Relaxed structures: I-42d CuAlTe2(110) on Pnma Ca2Si(011)

3 cells of CuAlTe2(110) on 2 of Ca2Si(011), with [1-11] along [100]; the film is strained by +3.4% and −1.9% in the plane and −0.7% along its normal. The learned potential PET-MAD placed the film on the substrate, for up to three pairs of terminations. DFT then relaxed up to 6 Å on each side of the interface, with the rest of the substrate held and the rest of the film rigid, and the same atoms of each slab alone.

The interface (27 Al, 96 Ca, 27 Cu, 48 Si and 54 Te atoms), relaxed in r2SCAN+rVV10:
252
Lattice="7.5898 0 0 0 20.4053 0 0 0 56" pbc="T T F"
Ca 3.218 3.831 6.662
Ca 0.566 8.937 6.67
Ca 3.218 14.034 6.662
Ca 0.566 19.14 6.67
Ca 6.279 1.594 7.36
Ca 5.104 6.696 7.36
Ca 6.279 11.796 7.36
Ca 5.104 16.898 7.36
Si 1.706 1.427 7.611
Si 2.087 6.526 7.608
Si 1.706 11.629 7.611
Si 2.087 16.729 7.608
Si 5.488 4.102 8.738
Si 5.892 9.206 8.739
Si 5.488 14.305 8.738
Si 5.892 19.408 8.739
Ca 0.838 4.049 8.783
Ca 2.957 9.148 8.779
Ca 0.838 14.252 8.783
Ca 2.957 19.351 8.779
Ca 3.777 2.068 10.005
Ca 0.018 7.175 10.008
Ca 3.777 12.271 10.005
Ca 0.018 17.378 10.008
Ca 0.188 0.818 10.482
Ca 3.606 5.918 10.481
Ca 0.188 11.02 10.482
Ca 3.606 16.12 10.481
Ca 6.418 3.941 11.613
Ca 4.967 9.042 11.613
Ca 6.418 14.143 11.613
Ca 4.967 19.245 11.613
Si 1.874 3.711 11.735
Si 1.921 8.812 11.735
Si 1.874 13.914 11.735
Si 1.921 19.015 11.735
Si 5.669 1.395 12.973
Si 5.716 6.496 12.973
Si 5.669 11.598 12.973
Si 5.716 16.699 12.973
Ca 2.623 1.166 13.096
Ca 1.172 6.267 13.096
Ca 2.623 11.368 13.096
Ca 1.172 16.47 13.096
Ca 3.94 4.253 14.172
Ca 7.444 9.355 14.172
Ca 3.94 14.456 14.172
Ca 7.444 19.557 14.172
Ca 0.145 3.12 14.778
Ca 3.65 8.221 14.778
Ca 0.145 13.322 14.778
Ca 3.65 18.424 14.778
Ca 4.967 1.106 15.854
Ca 6.418 6.207 15.854
Ca 4.967 11.309 15.854
Ca 6.418 16.41 15.854
Si 1.921 0.877 15.976
Si 1.874 5.978 15.976
Si 1.921 11.079 15.976
Si 1.874 16.18 15.976
Si 5.669 3.662 17.214
Si 5.716 8.763 17.214
Si 5.669 13.865 17.214
Si 5.716 18.966 17.214
Ca 2.623 3.432 17.337
Ca 1.172 8.534 17.337
Ca 2.623 13.635 17.337
Ca 1.172 18.736 17.337
Ca 7.444 1.419 18.413
Ca 3.94 6.52 18.413
Ca 7.444 11.621 18.413
Ca 3.94 16.723 18.413
Ca 3.65 0.285 19.019
Ca 0.145 5.386 19.019
Ca 3.65 10.488 19.019
Ca 0.145 15.589 19.019
Ca 4.967 3.373 20.095
Ca 6.418 8.474 20.095
Ca 4.967 13.575 20.095
Ca 6.418 18.677 20.095
Si 1.921 3.143 20.218
Si 1.874 8.245 20.218
Si 1.921 13.346 20.218
Si 1.874 18.447 20.218
Si 5.716 0.827 21.456
Si 5.669 5.928 21.456
Si 5.716 11.03 21.456
Si 5.669 16.131 21.456
Ca 1.172 0.598 21.578
Ca 2.623 5.699 21.578
Ca 1.172 10.8 21.578
Ca 2.623 15.902 21.578
Ca 7.444 3.685 22.654
Ca 3.94 8.787 22.654
Ca 7.444 13.888 22.654
Ca 3.94 18.989 22.654
Ca 3.65 2.552 23.26
Ca 0.145 7.653 23.26
Ca 3.65 12.754 23.26
Ca 0.145 17.856 23.26
Ca 6.418 0.538 24.336
Ca 4.967 5.639 24.336
Ca 6.418 10.741 24.336
Ca 4.967 15.842 24.336
Si 1.874 0.309 24.459
Si 1.921 5.41 24.459
Si 1.874 10.511 24.459
Si 1.921 15.613 24.459
Si 5.716 3.094 25.697
Si 5.669 8.195 25.697
Si 5.716 13.297 25.697
Si 5.669 18.398 25.697
Ca 1.204 2.881 25.783
Ca 1.123 13.046 25.776
Ca 2.651 18.189 25.771
Ca 2.618 7.967 25.858
Ca 4.028 0.809 26.878
Ca 7.413 6.083 26.914
Ca 3.81 11.009 27.048
Ca 0.044 16.046 27.139
Ca 3.622 15.018 27.171
Ca 3.82 4.665 27.406
Ca 7.563 9.907 27.467
Ca 0.268 20.11 27.452
Si 2.089 2.516 28.54
Ca 6.709 2.817 28.536
Ca 6.246 12.979 28.507
Si 2.017 17.901 28.585
Ca 5.114 18.044 28.554
Si 1.686 7.972 28.718
Si 1.879 13.076 28.696
Ca 4.607 7.785 28.951
Si 5.577 0.377 29.48
Si 5.465 10.472 29.702
Si 5.904 5.239 29.92
Ca 1.442 5.329 29.958
Si 6.007 15.408 30.045
Ca 3.16 15.946 30.304
Ca 2.842 20.198 30.264
Al 0.482 13.996 30.516
Ca 2.438 10.406 30.56
Cu 1.52 2.5 30.739
Te 7.582 0.387 31.12
Ca 7.055 8.194 31.168
Ca 0.188 17.564 31.265
Ca 4.926 2.475 31.582
Te 6.983 11.415 31.676
Ca 4.444 13.172 31.831
Al 4.742 5.561 31.989
Te 4.022 7.972 32.25
Cu 5.407 15.971 32.252
Te 4.345 18.356 32.429
Te 2.229 4.173 32.567
Te 1.731 14.893 32.601
Al 6.24 20.202 33.376
Cu 5.872 8.521 33.998
Te 2.921 11.492 34.034
Te 5.683 4.332 34.295
Te 0.697 7.757 34.269
Al 5.523 10.799 34.342
Te 2.888 1.131 34.379
Cu 5.437 1.712 34.444
Al 0.623 5.145 34.437
Te 5.609 14.605 34.402
Te 0.386 18.253 34.422
Cu 3.515 9.086 34.56
Cu 0.299 15.678 34.573
Al 2.921 18.958 34.583
Cu 4.378 5.208 36.396
Al 6.865 8.84 36.385
Cu 1.841 12.143 36.384
Te 6.914 11.46 36.536
Te 1.761 14.73 36.483
Al 4.308 15.528 36.464
Te 6.81 1.128 36.555
Al 1.736 1.962 36.56
Te 1.874 4.555 36.638
Te 4.362 7.796 36.558
Te 4.327 18.146 36.618
Cu 6.757 18.968 36.58
Al 5.539 1.948 38.624
Te 5.577 4.564 38.59
Cu 0.46 5.346 38.625
Al 3.009 8.75 38.624
Te 3.048 11.366 38.59
Cu 5.52 12.147 38.625
Al 0.479 15.552 38.624
Te 0.518 18.168 38.59
Cu 2.99 18.949 38.625
Te 3.014 1.111 38.671
Te 0.484 7.913 38.671
Te 5.544 14.715 38.671
Cu 1.726 1.945 40.743
Te 1.75 4.513 40.7
Al 4.275 5.35 40.747
Cu 6.785 8.747 40.743
Te 6.81 11.314 40.7
Al 1.745 12.152 40.747
Cu 4.255 15.548 40.743
Te 4.28 18.116 40.7
Al 6.805 18.954 40.747
Te 6.843 1.164 40.781
Te 4.313 7.966 40.781
Te 1.783 14.768 40.781
Te 3.048 1.163 42.815
Al 0.479 5.349 42.85
Te 0.518 7.965 42.815
Al 5.539 12.151 42.85
Te 5.577 14.767 42.815
Al 3.009 18.953 42.85
Cu 5.52 1.945 42.85
Te 5.544 4.512 42.897
Cu 2.99 8.746 42.85
Te 3.014 11.314 42.897
Cu 0.46 15.548 42.85
Te 0.484 18.116 42.897
Te 6.801 1.117 44.918
Te 4.271 7.919 44.918
Te 1.741 14.721 44.918
Al 1.741 1.916 44.971
Te 1.801 4.538 44.996
Cu 4.27 5.35 45.012
Al 6.801 8.718 44.971
Te 6.861 11.34 44.996
Cu 1.74 12.152 45.012
Al 4.271 15.519 44.971
Te 4.331 18.142 44.996
Cu 6.8 18.953 45.012
Te 5.699 4.613 47.035
Te 3.169 11.415 47.035
Te 0.639 18.216 47.035
Te 3.042 1.048 47.076
Al 5.516 2.009 47.057
Te 0.512 7.849 47.076
Al 2.986 8.811 47.057
Te 5.572 14.651 47.076
Al 0.457 15.612 47.057
Cu 0.757 5.249 47.256
Cu 5.817 12.05 47.256
Cu 3.287 18.852 47.256
Cu 1.362 2.298 48.491
Al 3.772 5.542 48.501
Cu 6.422 9.1 48.491
Al 1.242 12.343 48.501
Cu 3.892 15.902 48.491
Al 6.302 19.145 48.501
Te 6.737 1.197 49.206
Te 4.207 7.999 49.206
Te 1.677 14.801 49.206
Te 1.709 4.547 49.529
Te 6.769 11.349 49.529
Te 4.239 18.151 49.529

The strained slab of I-42d CuAlTe2(110) alone (27 Al, 27 Cu and 54 Te atoms), relaxed in r2SCAN+rVV10:
108
Lattice="7.5898 0 0 0 20.4053 0 0 0 30.72" pbc="T T F"
Te 7.029 1.256 6.576
Te 4.5 8.057 6.577
Te 1.969 14.859 6.577
Te 1.924 4.628 6.889
Te 6.984 11.43 6.889
Te 4.455 18.231 6.889
Cu 1.544 2.195 7.545
Cu 6.604 8.997 7.544
Cu 4.074 15.798 7.545
Al 4.062 5.88 7.758
Al 1.532 12.682 7.758
Al 6.592 19.484 7.758
Cu 5.871 1.626 8.825
Cu 3.342 8.428 8.825
Cu 0.811 15.23 8.825
Te 3.274 1.124 9.023
Al 0.59 5.304 9.018
Te 0.745 7.926 9.023
Al 5.65 12.106 9.018
Te 5.804 14.728 9.023
Al 3.12 18.908 9.018
Te 5.717 4.332 9.054
Te 3.187 11.133 9.054
Te 0.657 17.936 9.054
Te 7.013 1.059 11.096
Al 1.945 1.939 11.141
Cu 4.431 5.275 11.081
Te 4.483 7.861 11.096
Al 7.005 8.74 11.141
Cu 1.901 12.077 11.081
Te 1.953 14.662 11.096
Al 4.475 15.542 11.141
Cu 6.96 18.878 11.081
Te 1.934 4.555 11.18
Te 6.994 11.357 11.179
Te 4.464 18.158 11.18
Al 5.702 1.914 13.243
Te 5.741 4.53 13.209
Cu 0.623 5.311 13.244
Al 3.172 8.716 13.243
Te 3.211 11.331 13.209
Cu 5.683 12.113 13.244
Al 0.642 15.517 13.243
Te 0.681 18.133 13.209
Cu 3.153 18.915 13.244
Te 3.177 1.077 13.291
Te 0.647 7.879 13.291
Te 5.707 14.68 13.291
Te 1.913 4.478 15.319
Te 6.973 11.28 15.319
Te 4.443 18.082 15.319
Te 7.006 1.13 15.4
Cu 1.889 1.91 15.363
Al 4.438 5.316 15.367
Te 4.476 7.931 15.4
Cu 6.949 8.712 15.363
Al 1.908 12.118 15.367
Te 1.946 14.733 15.4
Cu 4.419 15.514 15.363
Al 6.968 18.919 15.367
Te 3.211 1.129 17.435
Te 0.681 7.931 17.435
Te 5.741 14.732 17.435
Cu 5.683 1.91 17.47
Te 5.707 4.478 17.516
Al 0.642 5.315 17.469
Cu 3.153 8.712 17.47
Te 3.177 11.28 17.516
Al 5.702 12.117 17.469
Cu 0.623 15.514 17.47
Te 0.647 18.081 17.516
Al 3.172 18.918 17.469
Te 6.964 1.083 19.537
Te 4.434 7.885 19.537
Te 1.904 14.687 19.537
Al 1.905 1.881 19.59
Te 1.964 4.504 19.616
Cu 4.433 5.315 19.631
Al 6.964 8.683 19.59
Te 7.024 11.306 19.616
Cu 1.903 12.117 19.631
Al 4.434 15.485 19.59
Te 4.494 18.107 19.616
Cu 6.963 18.919 19.631
Te 3.205 1.013 21.696
Al 5.679 1.974 21.676
Te 5.862 4.578 21.655
Te 0.675 7.815 21.696
Al 3.15 8.776 21.676
Te 3.332 11.38 21.655
Te 5.735 14.617 21.696
Al 0.62 15.578 21.676
Te 0.802 18.182 21.655
Cu 0.92 5.214 21.875
Cu 5.98 12.016 21.875
Cu 3.45 18.818 21.875
Cu 1.525 2.264 23.11
Al 3.936 5.507 23.121
Cu 6.585 9.066 23.11
Al 1.406 12.309 23.121
Cu 4.055 15.867 23.11
Al 6.465 19.111 23.121
Te 6.9 1.163 23.825
Te 4.37 7.965 23.825
Te 1.841 14.766 23.825
Te 1.872 4.513 24.148
Te 6.932 11.314 24.148
Te 4.402 18.116 24.148
